Relaxed crystal structures

Ga2AlN3 (I-4m2), relaxed in r2SCAN:
{"group": "I-4m2", "cell": {"a": 3.155, "c": 13.354}, "sites": [["Al", "2a", 0, 0, 0], ["Ga", "4e", 0, 0, 0.3353], ["N", "2c", 0, 0.5, 0.25], ["N", "4f", 0, 0.5, 0.9215]]}

Ga2AlN3 (P-4m2), relaxed in r2SCAN:
{"group": "P-4m2", "cell": {"a": 3.154, "c": 26.717}, "sites": [["Al", "2g", 0, 0.5, 0.0399], ["Al", "2g", 0, 0.5, 0.8805], ["Ga", "2g", 0, 0.5, 0.2019], ["Ga", "2g", 0, 0.5, 0.7129], ["Ga", "2g", 0, 0.5, 0.3723], ["Ga", "2g", 0, 0.5, 0.5426], ["N", "1a", 0, 0, 0], ["N", "2f", 0.5, 0.5, 0.0798], ["N", "2e", 0, 0, 0.1589], ["N", "2f", 0.5, 0.5, 0.2446], ["N", "2e", 0, 0, 0.3297], ["N", "2f", 0.5, 0.5, 0.4149], ["N", "1d", 0, 0, 0.5]]}

Ga2AlN3 (P-4m2), relaxed in r2SCAN:
{"group": "P-4m2", "cell": {"a": 3.154, "c": 40.084}, "sites": [["Al", "2g", 0, 0.5, 0.0266], ["Al", "2g", 0, 0.5, 0.9203], ["Al", "2g", 0, 0.5, 0.1329], ["Ga", "2g", 0, 0.5, 0.8122], ["Ga", "2g", 0, 0.5, 0.2446], ["Ga", "2g", 0, 0.5, 0.6987], ["Ga", "2g", 0, 0.5, 0.3581], ["Ga", "2g", 0, 0.5, 0.5851], ["Ga", "2g", 0, 0.5, 0.4716], ["N", "1a", 0, 0, 0], ["N", "2f", 0.5, 0.5, 0.0532], ["N", "2e", 0, 0, 0.1063], ["N", "2f", 0.5, 0.5, 0.1591], ["N", "2e", 0, 0, 0.2162], ["N", "2f", 0.5, 0.5, 0.273], ["N", "2e", 0, 0, 0.3297], ["N", "2f", 0.5, 0.5, 0.3865], ["N", "2e", 0, 0, 0.4432], ["N", "1c", 0.5, 0.5, 0.5]]}
